Relaxed structures from a DFT study of the aqueous equilibrium [TeO(OH)5]⁻ + H4SiO4 ⇌ [TeO(H3SiO4)(OH)4]⁻ + H2O; ligand, in any protonation state: silicate

They can include metastable forms and fragments. Learned potentials proposed many of the starting structures.

A dissolved species (7 H, 9 O, 1 Si and 1 Te atoms, charge -1, singlet), relaxed in B3LYP-D4 in a continuum of water:
18
pbc="F F F"
Te -0.283 1.308 -0.158
O 0.188 -0.628 -0.463
Si -0.053 -1.951 0.463
O 1.428 -2.353 1.053
O -1.15 -1.63 1.624
O -0.663 -3.202 -0.407
O -0.566 3.277 -0.202
O -1.763 1.164 -1.474
O -1.439 0.952 1.263
O 0.973 1.619 -1.68
O 1.259 1.509 1.096
H 1.518 -3.18 1.55
H -1.372 -0.646 1.631
H -0.072 -3.674 -1.013
H 0.014 3.695 0.459
H -1.412 1.314 -2.369
H 1.321 0.752 -1.955
H 2.07 1.673 0.582

A dissolved species (7 H, 9 O, 1 Si and 1 Te atoms, charge -1, singlet), relaxed in B3LYP-D4 in a continuum of water:
18
pbc="F F F"
Te -0.019 1.176 0.517
O -0.345 -0.602 -0.368
Si 0.675 -1.832 -0.722
O 0.407 -2.335 -2.262
O 0.416 -3.154 0.213
O 2.212 -1.356 -0.469
O 0.007 2.014 -1.294
O -2.01 1.347 0.516
O -0.139 0.274 2.294
O 1.838 1.045 0.53
O -0.01 2.964 1.384
H 0.409 -1.668 -2.965
H -0.399 -3.66 0.082
H 2.246 -0.429 -0.076
H -0.905 2.216 -1.566
H -2.385 0.542 0.115
H -1.074 0.19 2.548
H -0.924 3.268 1.524

A dissolved species (7 H, 9 O, 1 Si and 1 Te atoms, charge -1, singlet), relaxed in B3LYP-D4 in a continuum of water:
18
pbc="F F F"
Te -0.583 -0.132 -1.11
O 0.298 -0.663 0.625
Si 0.226 0.174 2.033
O 1.38 1.346 2.063
O -1.286 0.763 2.211
O 0.518 -0.788 3.32
O 0.302 1.659 -0.923
O -1.204 0.308 -2.944
O -2.133 0.516 -0.311
O -1.335 -1.971 -1.228
O 1.076 -0.811 -1.998
H 1.432 1.884 1.255
H -1.781 0.741 1.341
H 1.435 -1.004 3.545
H 1.187 1.621 -1.325
H -0.534 0.035 -3.595
H -0.685 -2.557 -1.654
H 1.688 -1.12 -1.305

A dissolved species (7 H, 9 O, 1 Si and 1 Te atoms, charge -1, singlet), relaxed in B3LYP-D4 in a continuum of water:
18
pbc="F F F"
Te 0.379 -1.062 0.694
O 0.451 0.149 -0.884
Si -0.521 1.407 -1.283
O 0.067 2.19 -2.59
O -0.62 2.421 0.001
O -1.991 0.901 -1.802
O 0.33 0.61 1.837
O -1.597 -0.794 0.519
O 0.351 -2.451 -0.737
O 0.324 -2.261 2.113
O 2.364 -0.904 0.585
H 0.885 2.7 -2.491
H -0.307 1.991 0.831
H -2.395 0.252 -1.199
H 1.236 0.809 2.131
H -2.031 -1.122 1.326
H 0.34 -3.32 -0.297
H 2.738 -1.515 1.244

A dissolved species (5 H, 8 O, 1 Si and 1 Te atoms, charge -1, singlet), relaxed in B3LYP-D4 in a continuum of water:
15
pbc="F F F"
Te 1.201 0.276 0.981
O 0.37 -0.421 -0.722
Si -1.066 -0.171 -1.447
O -1.701 1.249 -0.935
O -0.93 -0.159 -3.082
O -2.014 -1.462 -1.093
O 1.87 0.705 2.828
O 0.007 1.681 1.097
O 0.532 -1.428 1.689
O 2.867 0.242 0.212
H -0.511 0.61 -3.497
H -2.895 -1.514 -1.494
H 2.73 0.269 2.966
H -1.204 1.589 -0.144
H 0.745 -1.465 2.642

A dissolved species (5 H, 8 O, 1 Si and 1 Te atoms, charge -1, singlet), relaxed in B3LYP-D4 in a continuum of water:
15
pbc="F F F"
Te 1.247 0.414 0.899
O 0.447 -0.426 -0.752
Si -0.994 -0.267 -1.493
O -1.8 1.007 -0.852
O -0.657 -0.094 -3.087
O -1.933 -1.61 -1.389
O 1.855 1.023 2.716
O 0.152 1.897 0.776
O 0.426 -1.145 1.764
O 2.941 0.173 0.235
H -1.382 -0.166 -3.725
H -2.354 -1.806 -0.538
H 2.679 0.56 2.951
H -1.22 1.522 -0.23
H 0.592 -1.083 2.725

A dissolved species with 12 outer waters (31 H, 21 O, 1 Si and 1 Te atoms, charge -1, singlet), relaxed in B3LYP-D4 in a continuum of water:
54
pbc="F F F"
Te 0.034 1.374 0.863
O -0.326 -0.444 0.105
Si 0.661 -1.566 -0.542
O 0.513 -1.438 -2.172
O 0.241 -3.075 -0.064
O 2.198 -1.311 -0.026
O 0.057 2.027 -1.022
O -1.946 1.614 0.854
O -0.147 0.625 2.675
O 1.9 1.091 0.888
O 0.123 3.235 1.565
H 1.087 -2.036 -2.731
H -0.61 -3.438 -0.437
H 2.269 -0.367 0.347
H -0.251 2.973 -1.063
H -2.286 1.288 -0.019
H -0.96 0.963 3.141
H 1.074 3.467 1.707
O 3.151 -2.945 2.124
H 2.957 -3.799 1.693
H 2.841 -2.3 1.456
O -2.173 -1.592 -2.734
H -1.188 -1.521 -2.712
H -2.407 -1.692 -3.67
O -2.517 1.053 -1.802
H -2.484 0.122 -2.116
H -1.586 1.351 -1.837
O 2.268 -4.932 0.265
H 1.456 -4.39 0.135
H 1.993 -5.857 0.175
O -2.915 4.172 0.666
H -3.829 4.113 0.348
H -2.61 3.236 0.763
O 3.825 -3.256 -1.355
H 3.494 -2.457 -0.896
H 3.404 -3.986 -0.85
O -2.238 1.594 4.142
H -2.172 2.549 3.885
H -3.093 1.3 3.796
O 2.187 -3.014 -3.535
H 2.843 -3.18 -2.808
H 1.807 -3.883 -3.737
O -1.772 4.163 3.306
H -1.004 3.857 2.766
H -2.428 4.374 2.615
O -0.925 4.575 -1.227
H -1.697 4.53 -0.614
H -1.31 4.695 -2.109
O -2.105 -3.852 -1.116
H -2.262 -3.125 -1.764
H -2.043 -4.659 -1.65
O 2.901 3.389 1.813
H 2.702 2.49 1.43
H 3.3 3.891 1.086
